Relaxed surfaces of SrO (P4/mnc)

Miller indices refer to the conventional cell with roughly a = 8.2 Å, c = 20.7 Å. A slab's termination, or an adsorbate's site, needn't be the most stable one. Unless it was free, the lattice is the bulk crystal's, which may come from another functional.

A (001) slab (38 O and 38 Sr atoms), relaxed in r2SCAN with the first 38 atoms held:
76
Lattice="8.1677 0 0 0 8.1677 0 0 0 33.4326" pbc="T T F"
Sr 0 0 12.855
O 2.471 0.833 12.855
Sr 4.914 1.611 12.855
O 7.334 2.471 12.855
Sr 1.611 3.254 12.855
O 4.084 4.084 12.855
Sr 6.557 4.914 12.855
O 0.833 5.697 12.855
Sr 3.254 6.557 12.855
O 5.697 7.334 12.855
O 0 0 15.382
Sr 2.458 0.865 15.422
O 4.941 1.636 15.409
Sr 7.303 2.458 15.422
O 1.636 3.227 15.409
Sr 4.084 4.084 15.406
O 6.532 4.941 15.409
Sr 0.865 5.709 15.422
O 3.227 6.532 15.409
Sr 5.709 7.303 15.422
O 2.901 1.183 18.011
Sr 5.303 1.219 18.011
Sr 1.219 2.865 18.011
O 6.984 2.901 18.011
O 1.183 5.267 18.011
Sr 6.949 5.303 18.011
Sr 2.865 6.949 18.011
O 5.267 6.984 18.011
Sr 0 0 20.616
O 5.72 0.857 20.613
Sr 3.219 1.626 20.6
O 0.857 2.448 20.613
Sr 6.542 3.219 20.6
O 4.084 4.084 20.639
Sr 1.626 4.949 20.6
O 7.311 5.72 20.613
Sr 4.949 6.542 20.6
O 2.448 7.311 20.613
Sr 5.227 1.284 7.702
Sr 1.284 2.94 7.702
Sr 6.883 5.227 7.702
Sr 2.94 6.883 7.702
O 2.838 1.109 7.776
O 7.059 2.838 7.776
O 1.109 5.33 7.776
O 5.33 7.059 7.776
Sr 2.436 0.847 10.271
O 4.936 1.652 10.254
Sr 7.321 2.436 10.271
O 1.652 3.231 10.254
O 6.516 4.936 10.254
Sr 0.847 5.732 10.271
O 3.231 6.516 10.254
Sr 5.732 7.321 10.271
O 0 0 10.403
Sr 4.084 4.084 10.351
O 0 0 23.121
Sr 5.705 0.824 23.172
O 3.259 1.624 23.202
Sr 0.824 2.463 23.172
O 6.543 3.259 23.202
Sr 4.084 4.084 23.155
O 1.624 4.908 23.202
Sr 7.344 5.705 23.172
O 4.908 6.543 23.202
Sr 2.463 7.344 23.172
Sr 0 0 25.701
O 5.725 0.816 25.66
Sr 3.266 1.635 25.72
O 0.816 2.443 25.66
Sr 6.533 3.266 25.72
O 4.084 4.084 25.663
Sr 1.635 4.902 25.72
O 7.352 5.725 25.66
Sr 4.902 6.533 25.72
O 2.443 7.352 25.66

A (100) slab (76 O and 76 Sr atoms), relaxed in r2SCAN with the first 64 atoms held:
152
Lattice="8.1677 0 0 0 20.6215 0 0 0 30.9052" pbc="T T F"
O 6.984 5.155 12.137
O 6.984 15.466 12.137
Sr 1.219 5.155 12.173
Sr 1.219 15.466 12.173
Sr 0.83 0 12.565
O 0.857 2.553 12.589
Sr 7.303 7.744 12.579
O 7.334 10.311 12.566
Sr 7.303 12.877 12.579
O 0.857 18.068 12.589
O 3.251 0 13.425
Sr 3.219 2.566 13.412
O 4.941 7.758 13.402
Sr 4.914 10.311 13.427
O 4.941 12.864 13.402
Sr 3.219 18.055 13.412
Sr 5.303 5.155 13.819
Sr 5.303 15.466 13.819
O 2.901 5.155 13.854
O 2.901 15.466 13.854
Sr 5.695 0 14.207
O 5.72 2.553 14.18
Sr 2.458 7.744 14.173
O 2.471 10.311 14.204
Sr 2.458 12.877 14.173
O 5.72 18.068 14.18
O 0 0 15.038
Sr 0 2.55 15.038
O 0 7.784 15.038
Sr 0 10.311 15.038
O 0 12.838 15.038
Sr 0 18.071 15.038
Sr 2.473 0 15.868
O 2.448 2.553 15.895
Sr 5.709 7.744 15.902
O 5.697 10.311 15.871
Sr 5.709 12.877 15.902
O 2.448 18.068 15.895
O 5.267 5.155 16.221
O 5.267 15.466 16.221
Sr 2.865 5.155 16.257
Sr 2.865 15.466 16.257
Sr 3.254 10.311 16.648
O 4.917 0 16.65
Sr 4.949 2.566 16.663
O 3.227 7.758 16.673
O 3.227 12.864 16.673
Sr 4.949 18.055 16.663
Sr 7.338 0 17.51
O 7.311 2.553 17.486
Sr 0.865 7.744 17.496
O 0.833 10.311 17.509
Sr 0.865 12.877 17.496
O 7.311 18.068 17.486
O 1.183 5.155 17.938
Sr 6.949 5.155 17.902
O 1.183 15.466 17.938
Sr 6.949 15.466 17.902
O 1.613 0 18.288
Sr 1.626 2.566 18.257
O 6.532 7.758 18.264
Sr 6.557 10.311 18.291
O 6.532 12.864 18.264
Sr 1.626 18.055 18.257
Sr 2.708 0 7.731
Sr 5.38 7.716 7.78
O 5.417 10.311 7.817
Sr 5.38 12.905 7.78
O 2.727 2.578 7.858
Sr 2.823 5.08 7.912
Sr 2.823 15.542 7.912
O 2.727 18.043 7.858
O 5.142 5.23 8.091
O 5.142 15.391 8.091
Sr 3.153 10.311 8.549
O 4.905 0 8.615
Sr 4.977 2.559 8.629
O 3.185 7.786 8.603
O 3.185 12.836 8.603
Sr 4.977 18.062 8.629
Sr 7.264 0 9.432
Sr 0.933 7.761 9.505
O 0.873 10.311 9.519
Sr 0.933 12.86 9.505
O 7.252 2.533 9.552
O 7.252 18.088 9.552
Sr 6.938 5.077 9.678
O 1.209 5.25 9.673
O 1.209 15.371 9.673
Sr 6.938 15.545 9.678
O 1.601 0 9.94
O 6.541 7.732 9.925
Sr 6.585 10.311 9.949
O 6.541 12.89 9.925
Sr 1.55 2.572 9.956
Sr 1.55 18.05 9.956
Sr 4.051 0 10.999
O 4.089 2.515 11.007
Sr 4.115 7.75 10.983
O 4.064 10.311 10.967
Sr 4.115 12.872 10.983
O 4.089 18.107 11.007
O 6.571 0 11.809
O 1.628 7.74 11.824
Sr 1.61 10.311 11.845
O 1.628 12.882 11.824
Sr 6.546 2.569 11.865
Sr 6.546 18.052 11.865
Sr 4.096 0 19.063
O 4.08 2.523 19.099
Sr 4.093 7.726 19.107
O 4.1 10.311 19.125
Sr 4.093 12.895 19.107
O 4.08 18.099 19.099
Sr 1.639 10.311 19.94
O 6.529 0 19.961
Sr 6.532 2.614 19.951
O 1.682 7.727 19.951
O 1.682 12.895 19.951
Sr 6.532 18.008 19.951
O 6.907 5.114 20.347
O 6.907 15.508 20.347
Sr 1.208 5.223 20.394
Sr 1.208 15.399 20.394
Sr 0.919 0 20.748
Sr 7.299 7.82 20.775
O 7.329 10.311 20.77
Sr 7.299 12.801 20.775
O 0.873 2.551 20.867
O 0.873 18.071 20.867
O 3.316 0 21.43
Sr 3.367 2.627 21.448
O 4.883 7.786 21.444
O 4.883 12.836 21.444
Sr 3.367 17.994 21.448
Sr 4.84 10.311 21.538
O 3.077 5.039 21.91
O 3.077 15.582 21.91
Sr 5.359 5.465 22.114
Sr 5.359 15.157 22.114
Sr 5.583 0 22.278
O 5.784 2.564 22.322
Sr 2.49 7.665 22.322
O 2.513 10.311 22.28
Sr 2.49 12.957 22.322
O 5.784 18.057 22.322
O 0.225 7.909 22.864
O 0.225 12.712 22.864
O 7.938 0 23.014
Sr 7.994 2.349 23.028
Sr 7.994 18.272 23.028
Sr 0.257 10.311 23.111

A (311) slab (152 O and 152 Sr atoms), relaxed in r2SCAN with the first 142 atoms held:
304
Lattice="22.1801 0 0 9.0231 24.2012 0 0 0 28.2441" pbc="T T F"
Sr 5.379 11.777 11.876
O 9.869 23.886 11.873
O 6.733 7.936 11.996
Sr 11.257 20.056 11.951
Sr 21.874 3.952 12.055
O 26.385 16.05 12.057
O 20.708 8.251 12.23
Sr 25.211 20.363 12.218
Sr 4.344 1.692 12.448
O 2.058 3.052 12.404
O 8.869 13.812 12.404
Sr 6.579 15.138 12.398
Sr 7.519 2.756 12.499
O 8.401 5.096 12.534
Sr 9.303 7.534 12.479
O 10.244 9.963 12.527
O 12.04 14.849 12.513
Sr 12.897 17.198 12.544
O 13.83 19.641 12.485
Sr 14.734 22.072 12.524
O 6.61 0.303 12.562
Sr 23.091 7.397 12.565
Sr 11.113 12.42 12.564
O 27.602 19.495 12.562
Sr 5.848 5.822 12.716
O 10.373 17.966 12.739
O 9.893 1.834 12.816
O 11.684 6.643 12.832
Sr 12.594 9.087 12.841
O 13.504 11.531 12.85
O 21.913 11.693 12.817
Sr 14.403 13.932 12.815
Sr 16.195 18.743 12.835
O 17.105 21.188 12.841
Sr 18.016 23.632 12.846
Sr 26.408 23.792 12.826
O 14.815 0.209 12.943
Sr 10.784 4.243 12.866
O 3.275 6.481 12.864
O 15.295 16.34 12.865
Sr 7.803 18.584 12.856
Sr 19.34 12.352 12.965
Sr 12.291 0.977 13.137
Sr 14.075 5.754 13.117
Sr 24.277 10.777 13.117
O 16.787 13.078 13.147
O 18.578 17.871 13.119
O 28.789 22.88 13.119
O 13.148 3.326 13.169
O 14.943 8.211 13.155
Sr 15.885 10.641 13.202
Sr 17.669 15.419 13.182
Sr 20.844 16.482 13.233
Sr 19.477 20.304 13.158
O 20.381 22.735 13.197
Sr 18.609 3.037 13.283
O 16.319 4.362 13.278
O 23.13 15.123 13.277
O 4.48 9.923 13.452
Sr 9 22.013 13.464
O 20.983 2.124 13.624
Sr 25.494 14.222 13.627
O 18.455 10.238 13.685
Sr 22.954 22.319 13.73
Sr 19.809 6.397 13.805
O 24.342 18.49 13.808
Sr 1.201 1.258 13.921
O 5.697 13.353 13.912
Sr 15.434 2.248 13.998
O 19.959 14.392 14.02
O 22.18 5.513 14.122
Sr 26.692 17.614 14.122
Sr 6.746 8.778 14.246
O 11.244 20.836 14.224
Sr 20.979 9.769 14.323
O 25.506 21.875 14.332
Sr 2.371 4.629 14.439
O 6.861 16.738 14.436
Sr 8.25 12.908 14.514
O 3.725 0.788 14.559
O 23.377 8.902 14.62
Sr 27.89 21.005 14.618
O 17.7 1.103 14.793
Sr 22.203 13.215 14.781
Sr 6.295 0.385 15.042
O 5.861 6.664 14.967
Sr 3.572 7.989 14.961
O 10.823 12.493 15.047
Sr 10.36 18.745 15.011
O 8.073 20.105 14.967
Sr 20.083 0.249 15.127
O 7.237 2.815 15.089
Sr 8.105 5.272 15.127
O 9.032 7.7 15.076
Sr 9.889 10.05 15.107
O 24.594 12.347 15.125
Sr 11.727 14.924 15.087
O 12.626 17.356 15.125
Sr 13.534 19.809 15.062
O 14.416 22.149 15.097
O 7.365 10.818 15.302
Sr 11.863 22.875 15.279
Sr 9.586 1.939 15.403
O 10.496 4.383 15.412
O 18.905 4.545 15.38
Sr 11.396 6.783 15.378
O 12.287 9.192 15.428
Sr 4.795 11.435 15.418
Sr 13.187 11.595 15.398
O 14.098 14.04 15.403
Sr 15.008 16.484 15.409
Sr 23.4 16.644 15.388
O 15.908 18.887 15.379
Sr 16.8 21.296 15.429
O 9.291 23.534 15.427
O 17.699 23.696 15.394
Sr 16.332 5.204 15.528
O 20.83 17.262 15.505
O 11.936 1.063 15.718
Sr 21.269 3.629 15.679
O 13.779 5.93 15.71
Sr 14.662 8.27 15.745
O 15.57 10.723 15.682
Sr 16.469 13.156 15.72
O 25.782 15.732 15.682
Sr 18.306 18.029 15.7
O 19.164 20.379 15.731
Sr 20.09 22.807 15.68
Sr 12.878 3.493 15.765
O 20.122 7.975 15.84
Sr 17.836 9.334 15.796
O 17.373 15.586 15.76
Sr 24.624 20.09 15.846
O 22.334 21.415 15.84
O 1.472 2.775 16.014
Sr 5.992 14.864 16.026
O 15.447 3.09 16.248
Sr 22.486 7.074 16.189
O 26.999 19.177 16.187
Sr 19.946 15.171 16.293
O 21.334 11.341 16.371
Sr 25.824 23.45 16.368
Sr 23.687 13.653 7.925
O 25.861 12.764 8.213
Sr 6.015 11.862 8.49
Sr 13.218 22.955 9.129
O 8.272 10.814 9.167
Sr 5.68 3.025 9.318
O 22.811 12.04 9.35
Sr 18.331 0.039 9.427
O 10.128 15.007 9.505
Sr 24.932 10.981 9.592
O 23.942 15.032 9.726
O 4.854 0.992 9.787
Sr 7.334 8.842 9.817
O 29.4 23.282 9.77
O 7.901 2.649 9.93
O 5.141 10.065 9.89
Sr 12.348 14.717 9.897
O 11.887 21.346 9.93
O 9.539 7.339 10.035
Sr 10.557 10.006 9.991
Sr 8.887 13.138 10.01
Sr 14.092 19.419 10.029
O 15.179 22.058 10.012
Sr 9.596 22.4 10.045
Sr 7.112 0.097 10.14
Sr 8.921 5.001 10.1
Sr 26.214 14.382 10.058
O 11.508 12.142 10.188
O 13.432 17.147 10.178
Sr 10.284 1.665 10.272
Sr 12.051 6.644 10.289
Sr 13.842 11.43 10.347
O 6.236 13.327 10.283
O 14.822 13.73 10.344
Sr 15.642 16.192 10.337
O 16.519 18.72 10.343
Sr 22.332 19.489 10.304
Sr 17.436 20.954 10.288
O 11.125 4.13 10.39
O 12.903 8.883 10.368
O 18.412 23.572 10.4
Sr 20.288 6.62 10.453
O 17.813 7.202 10.479
Sr 17.177 12.924 10.522
O 24.791 18.807 10.494
O 12.635 0.879 10.557
O 19.788 20.304 10.633
Sr 13.396 3.31 10.72
O 14.41 5.57 10.681
O 22.704 5.708 10.748
Sr 15.311 8.124 10.65
Sr 21.551 10.51 10.708
Sr 18.985 17.669 10.665
Sr 27.212 17.891 10.704
O 26.145 22.689 10.659
Sr 23.833 23.658 10.691
O 16.116 10.417 10.805
O 19.338 11.474 10.763
O 17.925 15.385 10.786
Sr 20.628 22.56 10.762
Sr 2.763 4.815 11.06
Sr 17.067 5.105 11.105
Sr 28.561 21.419 11.113
O 24.092 9.317 11.215
O 7.193 17.047 11.158
O 21.456 17.542 11.183
O 18.363 1.404 11.312
Sr 22.807 13.612 11.256
O 5.168 3.876 11.392
Sr 18.359 9.417 11.392
O 22.898 21.634 11.351
Sr 4.191 8.524 11.513
Sr 9.609 16.063 11.469
O 8.693 20.749 11.454
O 25.278 12.597 11.617
Sr 23.923 16.859 11.562
Sr 20.74 0.507 11.72
O 19.54 4.892 11.85
O 2.672 6.206 16.332
Sr 23.624 10.505 16.504
Sr 21.417 19.328 16.508
O 16.848 7.315 16.605
O 28.121 22.62 16.624
Sr 7.32 18.387 16.678
Sr 3.746 1.584 16.891
O 3.884 9.743 16.921
O 8.246 13.549 16.94
Sr 17.959 2.689 16.961
Sr 8.467 21.7 16.966
Sr 5.07 5.879 17.135
O 22.474 14.721 17.072
O 9.732 17.633 17.056
O 20.267 1.848 17.244
Sr 19.256 6.129 17.235
Sr 24.783 13.871 17.258
O 23.842 18.042 17.252
O 6.1 0.559 17.438
Sr 8.815 7.665 17.548
Sr 10.597 12.596 17.486
Sr 26.156 17.332 17.545
O 13.311 19.784 17.473
O 11.955 23.652 17.505
Sr 6.855 2.871 17.601
O 21.59 5.267 17.552
O 7.811 5.455 17.555
Sr 7.403 11.473 17.561
O 11.383 14.874 17.644
Sr 12.272 17.573 17.573
O 4.514 3.764 17.675
O 9.518 10.166 17.698
Sr 14.028 22.338 17.742
O 12.806 11.638 17.848
Sr 0.685 0.654 17.876
O 9.309 2.087 17.87
Sr 1.866 4.225 17.941
O 11.077 6.891 17.853
Sr 9.044 15.674 17.925
O 14.682 16.473 17.906
Sr 15.585 19.056 17.907
O 16.464 21.447 17.913
O 24.939 21.767 17.93
Sr 17.395 23.789 17.901
Sr 10.15 4.335 17.965
Sr 11.939 9.307 17.976
O 5.065 12.747 18.004
Sr 13.773 14.222 17.952
Sr 13.302 5.972 18.145
Sr 15.098 10.836 18.116
O 6.288 16.165 18.053
O 17.802 18.048 18.076
Sr 27.218 20.845 18.146
O 19.762 22.976 18.081
Sr 11.69 0.993 18.236
O 12.604 3.65 18.199
Sr 21.567 12.73 18.234
O 16.04 13.146 18.223
Sr 17.072 15.798 18.217
O 17.018 0.794 18.336
O 14.28 8.341 18.328
Sr 22.336 22.008 18.268
Sr 14.956 2.166 18.439
O 19.385 13.849 18.354
Sr 18.878 20.485 18.398
O 17.343 9.98 18.5
O 23.937 11.878 18.487
O 29.472 20.105 18.468
O 18.331 4.48 18.616
Sr 28.425 24.175 18.637
O 21.147 19.967 18.695
Sr 16.571 7.814 18.822
Sr 22.974 16.592 18.756
Sr 25.953 10.932 18.883
O 30.53 23.106 18.929
O 13.926 0.151 19.039
O 25.205 15.592 19.022
Sr 20.728 3.544 19.053
Sr 17.973 12.218 19.111
O 22.858 2.671 19.17
Sr 27.329 14.733 19.436
Sr 25.186 23.285 19.736
O 27.514 22.368 20.031
Sr 29.705 21.499 20.306

A (210) slab (114 O and 114 Sr atoms), relaxed in r2SCAN with the first 94 atoms held:
228
Lattice="18.2635 0 0 0 20.6215 0 0 0 26.3868" pbc="T T F"
O 3.664 0 11.343
Sr 3.638 2.566 11.321
Sr 3.638 18.055 11.321
O 7.294 0 11.391
O 10.982 0 11.378
O 14.611 0 11.367
O 18.239 0 11.356
Sr 7.32 2.566 11.414
Sr 11.005 2.566 11.353
Sr 14.611 2.55 11.367
Sr 18.217 2.566 11.381
O 14.611 7.784 11.367
Sr 14.611 10.311 11.367
O 14.611 12.838 11.367
Sr 7.32 18.055 11.414
Sr 11.005 18.055 11.353
Sr 14.611 18.071 11.367
Sr 18.217 18.055 11.381
O 11.487 5.155 11.606
O 11.487 15.466 11.606
Sr 12.025 7.744 11.693
O 12.028 10.311 11.727
Sr 12.025 12.877 11.693
O 7.067 5.155 11.896
O 7.067 15.466 11.896
O 9.46 7.758 12.114
Sr 9.495 10.311 12.124
O 9.46 12.864 12.114
Sr 6.98 7.744 12.434
O 6.946 10.311 12.437
Sr 6.98 12.877 12.434
Sr 9.323 5.155 12.648
Sr 9.323 15.466 12.648
Sr 4.409 10.311 12.83
O 4.399 7.758 12.865
O 4.399 12.864 12.865
Sr 4.934 5.155 13.003
Sr 4.934 15.466 13.003
Sr 1.826 0 13.193
Sr 5.457 0 13.179
Sr 9.146 0 13.171
Sr 12.77 0 13.215
Sr 16.459 0 13.208
O 1.826 2.527 13.193
O 5.444 2.553 13.213
O 9.112 2.553 13.158
O 12.804 2.553 13.229
O 16.472 2.553 13.173
Sr 1.826 7.76 13.193
O 1.826 10.311 13.193
Sr 1.826 12.861 13.193
O 1.826 18.094 13.193
O 5.444 18.068 13.213
O 9.112 18.068 13.158
O 12.804 18.068 13.229
O 16.472 18.068 13.173
Sr 16.982 5.155 13.384
Sr 16.982 15.466 13.384
O 17.517 7.758 13.522
O 17.517 12.864 13.522
Sr 17.507 10.311 13.557
Sr 12.594 5.155 13.739
Sr 12.594 15.466 13.739
O 14.971 10.311 13.95
Sr 14.937 7.744 13.953
Sr 14.937 12.877 13.953
O 12.456 7.758 14.273
Sr 12.421 10.311 14.263
O 12.456 12.864 14.273
O 14.85 5.155 14.491
O 14.85 15.466 14.491
Sr 9.891 7.744 14.694
O 9.888 10.311 14.66
Sr 9.891 12.877 14.694
O 10.429 5.155 14.781
O 10.429 15.466 14.781
O 3.677 0 15.031
O 7.305 0 15.02
O 10.934 0 15.008
O 14.622 0 14.996
O 18.252 0 15.044
Sr 3.699 2.566 15.005
Sr 7.305 2.55 15.02
Sr 10.912 2.566 15.034
Sr 14.596 2.566 14.973
O 7.305 7.784 15.02
Sr 7.305 10.311 15.02
O 7.305 12.838 15.02
Sr 3.699 18.055 15.005
Sr 7.305 18.071 15.02
Sr 10.912 18.055 15.034
Sr 14.596 18.055 14.973
Sr 0.014 2.566 15.066
Sr 0.014 18.055 15.066
Sr 3.236 10.311 7.714
Sr 0.135 2.543 7.798
Sr 0.816 7.669 7.812
Sr 0.816 12.953 7.812
Sr 0.135 18.079 7.798
O 0.104 0 7.883
O 14.405 0 7.912
Sr 3.804 2.342 7.908
Sr 14.367 2.582 7.881
O 0.426 5.006 7.895
O 0.426 15.616 7.895
Sr 14.367 18.04 7.881
Sr 3.804 18.279 7.908
O 3.825 0 7.962
O 3.11 7.942 7.992
O 3.11 12.68 7.992
O 0.839 10.311 8.052
O 14.181 5.123 8.354
O 14.181 15.499 8.354
Sr 16.695 10.311 8.527
O 16.685 7.766 8.657
O 16.685 12.856 8.657
Sr 16.548 5.205 8.942
Sr 14.23 7.705 8.872
O 14.151 10.311 8.902
Sr 14.23 12.916 8.872
Sr 16.548 15.416 8.942
O 16.413 2.572 9.208
Sr 11.736 10.311 9.182
O 16.413 18.05 9.208
Sr 16.41 0 9.322
Sr 12.058 4.978 9.287
O 11.627 7.689 9.266
O 11.627 12.932 9.266
Sr 12.058 15.643 9.287
O 1.921 2.537 9.449
O 1.921 18.084 9.449
O 5.407 2.537 9.521
O 5.407 18.084 9.521
Sr 1.8 0 9.566
Sr 12.798 0 9.636
Sr 5.528 0 9.682
Sr 9.152 0 9.718
O 12.863 2.528 9.653
Sr 6.101 5.192 9.747
Sr 9.154 7.87 9.658
O 9.154 10.311 9.651
Sr 9.154 12.751 9.658
Sr 6.101 15.429 9.747
O 12.863 18.094 9.653
O 9.145 2.399 9.879
O 6.681 7.715 9.91
Sr 6.561 10.311 9.931
O 6.681 12.906 9.91
O 9.145 18.222 9.879
Sr 1.654 5.261 9.965
Sr 1.654 15.361 9.965
Sr 3.958 7.777 10.187
O 4.072 10.311 10.198
Sr 3.958 12.844 10.187
Sr 1.416 10.311 10.569
O 3.982 5.135 10.749
O 3.982 15.487 10.749
O 1.462 7.736 10.774
O 1.462 12.886 10.774
Sr 17.208 7.739 11.046
O 17.173 10.311 10.987
Sr 17.208 12.882 11.046
O 17.745 5.063 11.088
O 17.745 15.559 11.088
O 4.19 5.15 15.289
Sr 4.728 7.746 15.34
Sr 4.728 12.876 15.34
O 4.19 15.471 15.289
O 4.738 10.311 15.382
O 17.944 5.26 15.63
O 17.944 15.361 15.63
Sr 17.834 7.771 15.981
O 17.81 10.311 15.98
Sr 17.834 12.851 15.981
Sr 2.14 10.311 16.076
O 2.098 7.742 16.171
O 2.098 12.879 16.171
Sr 2.01 5.159 16.422
Sr 2.01 15.463 16.422
O 12.723 2.408 16.524
O 15.326 7.759 16.508
Sr 15.387 10.311 16.501
O 15.326 12.863 16.508
O 12.723 18.213 16.524
O 16.393 2.489 16.576
O 16.393 18.133 16.576
Sr 1.885 0 16.71
Sr 12.771 0 16.674
Sr 16.396 0 16.687
O 1.969 2.544 16.666
O 9.028 2.522 16.731
Sr 15.887 4.914 16.683
Sr 12.802 7.856 16.725
O 12.787 10.311 16.73
Sr 12.802 12.765 16.725
Sr 15.887 15.707 16.683
O 1.969 18.077 16.666
O 9.028 18.099 16.731
Sr 9.105 0 16.758
Sr 5.428 0 17.141
Sr 9.882 4.93 17.104
O 10.328 7.687 17.114
O 10.328 12.934 17.114
Sr 9.882 15.692 17.104
O 5.455 2.583 17.238
Sr 10.221 10.311 17.204
O 5.455 18.039 17.238
Sr 5.364 5.159 17.456
Sr 7.742 7.667 17.507
O 7.824 10.311 17.469
Sr 7.742 12.955 17.507
Sr 5.364 15.462 17.456
O 5.286 7.766 17.744
O 5.286 12.855 17.744
Sr 5.349 10.311 17.846
O 7.747 5.134 18.009
O 7.747 15.488 18.009
O 3.019 10.311 18.369
O 3.397 0 18.518
O 7.48 0 18.475
Sr 7.513 2.564 18.515
O 3.192 5.158 18.498
Sr 3.059 7.758 18.494
Sr 3.059 12.864 18.494
O 3.192 15.463 18.498
Sr 7.513 18.057 18.515
Sr 3.294 2.571 18.583
Sr 3.294 18.051 18.583
